Relaxed surfaces of UNa2P2 (P-3m1)

Miller indices refer to the conventional cell with roughly a = 4.3 Å, c = 7.3 Å. A slab's termination, or an adsorbate's site, needn't be the most stable one. Unless it was free, the lattice is the bulk crystal's, which may come from another functional.

A (0001) slab (4 Na, 4 P and 2 U atoms, net moment 4 μB), relaxed in r2SCAN:
10
Lattice="4.2933 0 0 -2.1466 3.7181 0 0 0 28.2396" pbc="T T F"
Na 2.147 1.239 7.736
P 0 2.479 9.024
U 0 0 10.466
P 2.147 1.239 11.912
Na 0 2.479 13.211
Na 2.147 1.239 15.029
P 0 2.479 16.327
U 0 0 17.773
P 2.147 1.239 19.215
Na 0 2.479 20.504

A (10-11) slab (8 Na, 8 P and 4 U atoms, net moment 8 μB), relaxed in r2SCAN:
20
Lattice="4.2933 0 0 2.1466 8.2088 0 0 0 27.2926" pbc="T T F"
Na 2.14 1.846 7.379
P 4.288 0.181 8.233
U 4.287 6.646 8.839
P 2.135 4.806 9.092
Na 4.284 2.98 9.545
Na 4.292 0.285 11.033
P 4.296 6.738 11.59
U 2.143 4.851 11.98
P 4.282 3.029 12.431
Na 2.138 1.29 12.929
Na 4.301 6.707 14.363
P 2.158 4.968 14.862
U 4.297 3.146 15.313
P 2.144 1.26 15.702
Na 2.148 7.713 16.259
Na 2.156 5.017 17.747
P 4.305 3.192 18.2
U 2.153 1.351 18.454
P 2.151 7.816 19.06
Na 4.299 6.151 19.914

A (10-13) slab (12 Na, 12 P and 6 U atoms, net moment 12 μB), relaxed in r2SCAN:
30
Lattice="4.2933 0 0 2.1466 13.3408 0 0 0 27.4982" pbc="T T F"
Na 4.298 0.378 7.781
P 2.152 2.141 8.302
Na 4.295 7.34 8.303
U 4.296 3.853 8.837
P 2.148 5.693 8.983
Na 4.297 10.754 9.76
P 2.151 12.482 10.334
U 2.149 0.899 10.836
P 4.294 2.74 11.341
Na 2.149 7.658 11.397
Na 2.148 4.583 11.588
P 4.296 9.398 12.224
U 2.147 11.148 12.837
P 4.29 12.929 13.4
Na 4.296 4.47 13.742
Na 4.291 1.357 13.756
P 2.15 6.238 14.098
U 4.293 8.019 14.661
P 2.144 9.77 15.275
Na 2.145 1.244 15.91
Na 4.291 11.51 16.101
P 4.292 3.087 16.157
U 2.145 4.928 16.663
P 4.288 6.686 17.164
Na 2.143 8.414 17.738
P 2.145 0.134 18.516
U 4.29 1.974 18.661
P 2.141 3.686 19.196
Na 2.145 11.828 19.195
Na 4.289 5.449 19.717

A (10-12) slab (8 Na, 8 P and 4 U atoms, net moment 8 μB), relaxed in r2SCAN:
20
Lattice="4.2933 0 0 0 10.4335 0 0 0 23.6875" pbc="T T F"
Na 0 1.749 7.648
P 2.147 3.47 7.904
Na 0 8.768 7.872
P 2.147 7.051 8.135
U 0 5.227 8.207
Na 2.147 9.233 10.185
P 0 0.632 10.306
U 2.147 2.504 10.587
P 0 4.384 10.825
Na 2.147 6.216 10.818
Na 0 6.535 12.87
P 2.147 8.367 12.863
U 0 10.247 13.1
P 2.147 1.685 13.382
Na 0 3.517 13.503
U 2.147 7.523 15.481
P 0 5.699 15.553
Na 2.147 3.983 15.816
P 0 9.281 15.783
Na 2.147 0.568 16.039
